Relaxed surfaces of CdMg2Zn2Se5 (Cmc21)

Miller indices refer to the conventional cell with roughly a = 20.6 Å, b = 7.2 Å, c = 6.8 Å. A slab's termination, or an adsorbate's site, needn't be the most stable one. Unless it was free, the lattice is the bulk crystal's, which may come from another functional.

A (100) slab (2 Cd, 4 Mg, 10 Se and 4 Zn atoms), relaxed in r2SCAN+rVV10:
20
Lattice="6.7162 0 0 0 7.1212 0 0 0 22.9262" pbc="T T F"
Se 2.441 2.351 7.087
Se 5.799 4.771 7.087
Zn 0.216 2.805 7.724
Zn 3.574 4.316 7.724
Mg 3.26 1.196 9.198
Se 5.836 1.245 9.208
Se 2.478 5.876 9.208
Mg 6.618 5.925 9.198
Se 2.566 2.206 11.463
Cd 6.635 2.369 11.463
Cd 3.277 4.752 11.463
Se 5.924 4.915 11.463
Mg 3.26 1.196 13.729
Se 5.836 1.245 13.718
Se 2.478 5.876 13.718
Mg 6.618 5.925 13.729
Zn 0.216 2.805 15.202
Zn 3.574 4.316 15.202
Se 2.441 2.351 15.839
Se 5.799 4.771 15.839

A (110) slab (4 Cd, 8 Mg, 20 Se and 8 Zn atoms), relaxed in r2SCAN+rVV10 with the first 16 atoms held:
40
Lattice="6.7162 0 0 0 11.0279 0 0 0 27.0495" pbc="T T F"
Mg 3.347 2.483 11.292
Se 5.904 2.529 11.326
Se 2.45 4.833 11.812
Zn 6.7 4.805 11.767
Mg 3.347 9.314 12.723
Se 5.904 9.298 12.779
Se 2.63 0.718 12.986
Cd 6.708 0.764 13.12
Se 5.808 5.555 13.93
Zn 3.342 5.561 13.983
Zn 6.7 7.766 14.518
Se 2.45 7.772 14.572
Cd 3.349 1.535 15.382
Se 5.988 1.581 15.516
Se 2.546 4.029 15.722
Mg 6.705 4.013 15.778
Se 5.895 3.243 7.152
Se 2.504 5.608 7.768
Zn 3.682 3.562 7.871
Zn 0.25 5.03 8.256
Se 6.123 10.209 8.464
Mg 6.636 1.608 8.985
Se 2.529 1.729 8.97
Cd 3.691 10.426 9.104
Zn 3.332 6.221 9.96
Se 5.821 6.259 9.994
Se 2.549 8.515 10.437
Mg 6.696 8.675 10.39
Se 5.805 8.509 16.677
Zn 3.31 8.448 16.788
Se 2.57 10.802 17.187
Mg 6.71 10.857 17.284
Zn 0.335 6.9 17.949
Mg 3.282 4.832 18.099
Se 5.893 4.805 18.088
Se 2.524 7.199 18.684
Mg 3.66 1.062 19.087
Cd 0.317 2.772 19.34
Se 6.004 0.451 19.639
Se 2.749 3.198 19.972

A (310) slab (6 Cd, 12 Mg, 30 Se and 12 Zn atoms), relaxed in r2SCAN+rVV10:
60
Lattice="6.7162 0 0 0 14.9344 0 0 0 29.283" pbc="T T F"
Se 2.63 0.754 7.022
Mg 0.297 0.439 7.792
Se 6.043 13.089 7.91
Se 2.494 4.819 8.179
Cd 3.6 13.732 8.355
Mg 3.263 2.476 8.789
Se 5.87 2.442 8.903
Zn 0.309 4.558 8.921
Se 2.484 8.633 9.296
Se 5.748 6.329 9.941
Zn 3.192 6.382 9.882
Zn 0.257 8.406 9.973
Mg 6.678 12.501 10.28
Se 2.534 12.453 10.387
Zn 3.272 10.159 10.987
Se 5.767 10.194 11.033
Se 2.585 1.568 11.137
Cd 6.656 1.65 11.344
Mg 3.291 14.218 12.076
Se 5.861 14.186 12.086
Se 2.472 5.787 12.179
Mg 6.627 5.778 12.321
Cd 3.257 3.38 12.924
Se 5.902 3.466 13.081
Se 2.399 9.843 13.289
Zn 6.651 9.801 13.296
Mg 3.274 7.508 13.888
Se 5.834 7.572 13.948
Se 2.388 13.687 14.412
Zn 6.636 13.667 14.359
Se 5.746 11.434 14.871
Zn 3.278 11.454 14.924
Se 2.476 2.615 15.335
Mg 6.632 2.679 15.395
Se 5.757 0.344 15.994
Zn 3.293 0.386 15.987
Se 2.544 6.721 16.202
Cd 6.615 6.806 16.359
Mg 3.269 4.409 16.962
Se 5.83 4.4 17.104
Se 2.503 10.935 17.197
Mg 6.649 10.903 17.207
Cd 3.298 8.537 17.939
Se 5.943 8.618 18.146
Se 2.409 14.927 18.25
Zn 6.63 0.027 18.296
Se 5.892 12.668 18.896
Mg 3.32 12.62 19.003
Zn 3.615 1.781 19.31
Se 2.39 3.858 19.342
Zn 6.55 3.805 19.402
Se 5.842 1.554 19.987
Zn 3.667 5.628 20.362
Se 2.512 7.745 20.38
Mg 6.621 7.711 20.494
Cd 0.242 11.389 20.928
Se 5.852 5.368 21.104
Se 2.685 12.032 21.373
Mg 3.655 9.748 21.491
Se 5.988 9.433 22.261

A (530) slab (10 Cd, 20 Mg, 50 Se and 20 Zn atoms), relaxed in r2SCAN+rVV10:
100
Lattice="6.7162 0 0 0 36.0191 0 0 0 22.894" pbc="T T F"
Se 2.57 12.308 6.99
Se 2.664 33.606 6.989
Se 5.793 2.421 7.132
Se 6.013 9.536 7.057
Se 5.94 24.161 7.124
Se 5.765 16.629 7.249
Se 2.581 19.234 7.171
Se 2.424 4.864 7.302
Se 2.404 26.752 7.341
Se 5.92 30.828 7.257
Cd 3.574 10.042 7.647
Mg 0.222 11.781 7.605
Cd 0.264 33.109 7.723
Zn 3.575 2.86 7.81
Mg 0.217 18.763 7.798
Mg 3.566 24.586 7.76
Mg 3.56 31.42 7.8
Zn 0.165 4.387 7.859
Zn 3.56 17.209 7.88
Zn 0.181 26.182 7.906
Mg 6.634 8.343 9.203
Mg 3.269 13.347 9.196
Se 2.481 1.285 9.28
Mg 6.615 1.275 9.257
Zn 3.247 5.922 9.327
Se 5.742 5.92 9.337
Se 2.492 8.276 9.264
Se 5.85 13.354 9.286
Zn 6.585 15.712 9.335
Mg 3.279 20.356 9.346
Se 2.569 22.821 9.268
Cd 6.618 22.908 9.33
Cd 3.273 34.758 9.256
Se 2.373 15.765 9.423
Se 5.716 27.64 9.427
Zn 3.215 27.682 9.425
Zn 6.592 29.958 9.411
Se 5.933 34.822 9.405
Se 5.858 20.347 9.46
Se 2.373 30.001 9.551
Se 2.573 11.968 11.267
Mg 3.269 2.487 11.4
Se 5.85 2.517 11.404
Se 2.39 4.926 11.437
Zn 6.624 4.866 11.372
Mg 3.265 9.499 11.358
Se 5.836 9.463 11.399
Cd 6.633 11.987 11.396
Se 5.757 16.833 11.39
Zn 3.271 16.864 11.429
Se 2.399 19.186 11.504
Zn 6.63 19.155 11.465
Cd 3.275 24.032 11.497
Mg 6.623 26.52 11.536
Se 2.478 26.556 11.495
Se 5.748 31.093 11.457
Zn 3.266 31.153 11.522
Se 2.492 33.502 11.49
Mg 6.627 33.532 11.493
Se 5.931 24.051 11.627
Se 5.731 6.018 13.343
Se 2.5 15.672 13.434
Se 2.575 1.198 13.489
Zn 3.234 6.061 13.483
Zn 6.573 8.337 13.469
Se 2.358 8.379 13.467
Mg 6.637 15.664 13.548
Se 5.732 20.255 13.47
Cd 6.631 1.261 13.638
Cd 3.26 13.111 13.564
Se 5.927 13.198 13.626
Zn 3.227 20.307 13.559
Se 2.492 22.665 13.608
Se 5.85 27.743 13.63
Se 2.384 30.1 13.557
Zn 6.605 30.097 13.567
Mg 3.257 34.744 13.637
Se 5.839 34.734 13.614
Mg 6.627 22.672 13.697
Mg 3.276 27.676 13.691
Zn 3.539 9.837 14.988
Zn 0.202 18.81 15.014
Zn 3.524 31.632 15.035
Mg 0.201 4.599 15.094
Mg 0.208 11.433 15.134
Mg 3.575 17.256 15.096
Zn 0.217 33.159 15.084
Cd 3.622 2.91 15.171
Cd 0.216 25.977 15.247
Mg 3.58 24.238 15.289
Se 2.562 5.191 15.637
Se 5.762 9.267 15.553
Se 2.407 19.39 15.645
Se 5.782 31.155 15.592
Se 5.939 16.785 15.723
Se 2.582 11.858 15.77
Se 2.655 26.483 15.837
Se 2.435 33.598 15.762
Se 6.022 2.413 15.905
Se 5.928 23.711 15.904

A (110) slab (8 Cd, 16 Mg, 40 Se and 16 Zn atoms), relaxed in r2SCAN+rVV10:
80
Lattice="6.7162 0 0 0 22.0558 0 0 0 28.5015" pbc="T T F"
Se 5.831 3.206 7.128
Se 2.441 5.568 7.791
Zn 3.634 3.528 7.898
Zn 0.187 4.976 8.259
Se 6.034 10.18 8.443
Se 6.083 21.188 8.446
Se 2.598 12.895 8.832
Mg 6.593 1.562 8.941
Se 2.479 1.713 9.027
Cd 3.596 10.551 9.135
Cd 3.68 21.463 9.144
Mg 0.249 12.29 9.384
Se 5.819 17.158 9.8
Zn 3.264 6.237 9.969
Se 5.756 6.214 9.99
Mg 6.663 8.613 10.322
Mg 6.589 19.544 10.315
Se 2.518 8.535 10.434
Se 2.472 19.544 10.441
Zn 3.648 17.451 10.594
Mg 3.319 13.531 11.176
Se 5.832 2.503 11.261
Se 5.893 13.546 11.319
Mg 3.261 2.502 11.361
Zn 6.623 15.901 11.688
Zn 6.62 4.786 11.792
Se 2.377 4.858 11.843
Se 2.399 15.851 11.873
Mg 3.302 9.318 12.741
Se 5.869 9.323 12.686
Se 5.827 20.297 12.69
Mg 3.262 20.364 12.762
Se 2.598 11.774 12.933
Se 2.539 0.731 13.036
Cd 6.603 0.738 13.06
Cd 6.668 11.805 13.169
Se 5.726 5.565 13.936
Se 5.751 16.56 13.912
Zn 3.251 5.564 14.029
Zn 3.285 16.551 14.074
Zn 6.643 7.804 14.428
Zn 6.609 18.791 14.472
Se 2.393 7.795 14.589
Se 2.368 18.79 14.565
Cd 3.31 12.55 15.332
Cd 3.245 1.561 15.441
Se 5.897 1.569 15.465
Se 5.957 12.581 15.569
Mg 6.62 3.991 15.739
Se 2.469 4.058 15.812
Se 2.51 15.032 15.815
Mg 6.66 15.037 15.761
Se 5.757 8.504 16.629
Se 5.735 19.497 16.658
Zn 3.262 19.569 16.709
Zn 3.264 8.454 16.814
Mg 6.619 21.853 17.141
Se 2.535 10.809 17.183
Se 2.474 21.852 17.24
Mg 6.677 10.824 17.325
Zn 0.29 6.904 17.908
Se 5.83 4.811 18.06
Se 5.876 15.82 18.067
Mg 3.231 4.811 18.186
Mg 3.305 15.742 18.179
Se 2.398 18.141 18.512
Zn 6.622 18.118 18.533
Se 2.461 7.197 18.702
Mg 3.607 12.065 19.118
Cd 0.322 2.892 19.357
Cd 0.238 13.804 19.366
Se 5.837 0.587 19.475
Mg 3.235 0.738 19.56
Se 5.956 11.46 19.669
Se 2.725 3.167 20.056
Se 2.676 14.175 20.058
Zn 3.545 19.379 20.243
Zn 0.276 20.827 20.604
Se 5.799 18.787 20.711
Se 2.473 21.149 21.373
